Relaxed structures from a DFT study of the aqueous cleavage of the Al-O bond of Al(OH)F(H2O)-OAl(OH)2(H2O) (a cluster model of Al2O3) by HF with H3O⁺; 3 further explicit waters, its parts already together

They can include metastable forms and fragments. Learned potentials proposed many of the starting structures.

The reactants' complex (2 Al, 2 F, 17 H and 10 O atoms, charge +1, singlet), relaxed in B3LYP-D4 in a continuum of water:
31
pbc="F F F"
O -2.209 1.587 -1.021
Al -0.556 1.247 -1.458
O -0.324 0.05 -2.724
O 0.53 2.63 -1.74
O 0.187 0.55 0.027
Al 1.118 -1.039 0.429
O 1.368 -1.426 -1.463
O 0.824 -0.611 2.298
F 2.005 -2.466 0.888
F 2.753 2.223 -1.028
O -0.569 -1.981 0.286
O -1.566 0.183 2.968
O -2.753 -0.501 0.598
O 2.757 0.027 0.437
H -2.843 1.896 -1.683
H -1.095 -0.453 -3.024
H 1.755 2.439 -1.374
H 0.475 3.148 -2.556
H 2.265 -1.291 -1.807
H 1.172 -1.256 2.933
H -0.1 -0.338 2.612
H 0.191 1.17 0.774
H -1.429 -1.476 0.4
H -0.664 -2.841 0.722
H 0.735 -0.932 -2.086
H -1.966 -0.282 3.719
H -2.115 -0.059 2.182
H -2.702 0.276 -0.024
H -3.639 -0.882 0.502
H 3.604 -0.436 0.339
H 2.792 0.845 -0.126

The products' complex (2 Al, 2 F, 17 H and 10 O atoms, charge +1, singlet), relaxed in B3LYP-D4 in a continuum of water:
31
pbc="F F F"
O 1.558 -0.801 1.78
Al 1.772 -1.919 0.438
O 1.862 -3.566 0.958
O 0.315 -1.716 -0.69
O 3.082 -1.188 -0.48
Al 0.731 1.835 -0.83
O 0.4 1.302 0.894
O -1.096 2.312 -1.136
F 1.196 3.474 -1.002
F 0.523 0.569 -2.006
O -2.891 0.493 -1.595
O -2.072 -1.37 0.279
O 2.574 1.324 -0.711
O -2.052 0.868 1.858
H 1.131 -1.113 2.59
H 1.861 -4.273 0.299
H -0.608 -1.66 -0.279
H 0.384 -0.938 -1.301
H 0.902 0.497 1.292
H -1.806 1.607 -1.306
H -1.504 3.048 -0.655
H 3.355 -1.585 -1.319
H -2.671 -0.283 -1.028
H -2.835 0.173 -2.508
H -0.538 1.231 1.224
H -2.094 -0.681 0.986
H -2.608 -2.114 0.594
H 2.828 0.335 -0.64
H 3.156 1.825 -0.119
H -2.769 1.464 1.584
H -2.087 0.85 2.828

An intermediate (2 Al, 2 F, 17 H and 10 O atoms, charge +1, singlet), relaxed in B3LYP-D4 in a continuum of water:
31
pbc="F F F"
O 1.074 -1.744 -2.257
Al 1.325 -1.153 -0.544
O 1.347 -2.405 0.656
O 2.638 -0.001 -0.568
O -0.192 -0.24 -0.341
Al -0.629 1.618 -0.157
O 0.196 1.44 1.615
O -2.362 1.013 0.502
F -1.037 3.28 0.222
F -1.219 1.673 -1.846
O -0.261 -0.076 -3.599
O -2.42 -0.821 2.363
O 1.162 2.137 -0.781
O 0.281 -1.003 2.728
H 1.79 -2.147 -2.774
H 2.125 -2.967 0.775
H 3.249 0.022 0.182
H -1.01 -0.459 -4.082
H -0.004 2.115 2.281
H -2.41 0.304 1.223
H -2.975 1.721 0.754
H -0.99 -0.773 -0.474
H 0.523 -1.097 -2.867
H -0.654 0.567 -2.953
H 0.247 0.556 2.075
H -2.788 -1.661 2.049
H -1.467 -1.002 2.552
H 1.176 2.454 -1.698
H 1.861 1.412 -0.719
H 0.694 -1.145 3.593
H 0.731 -1.618 2.09
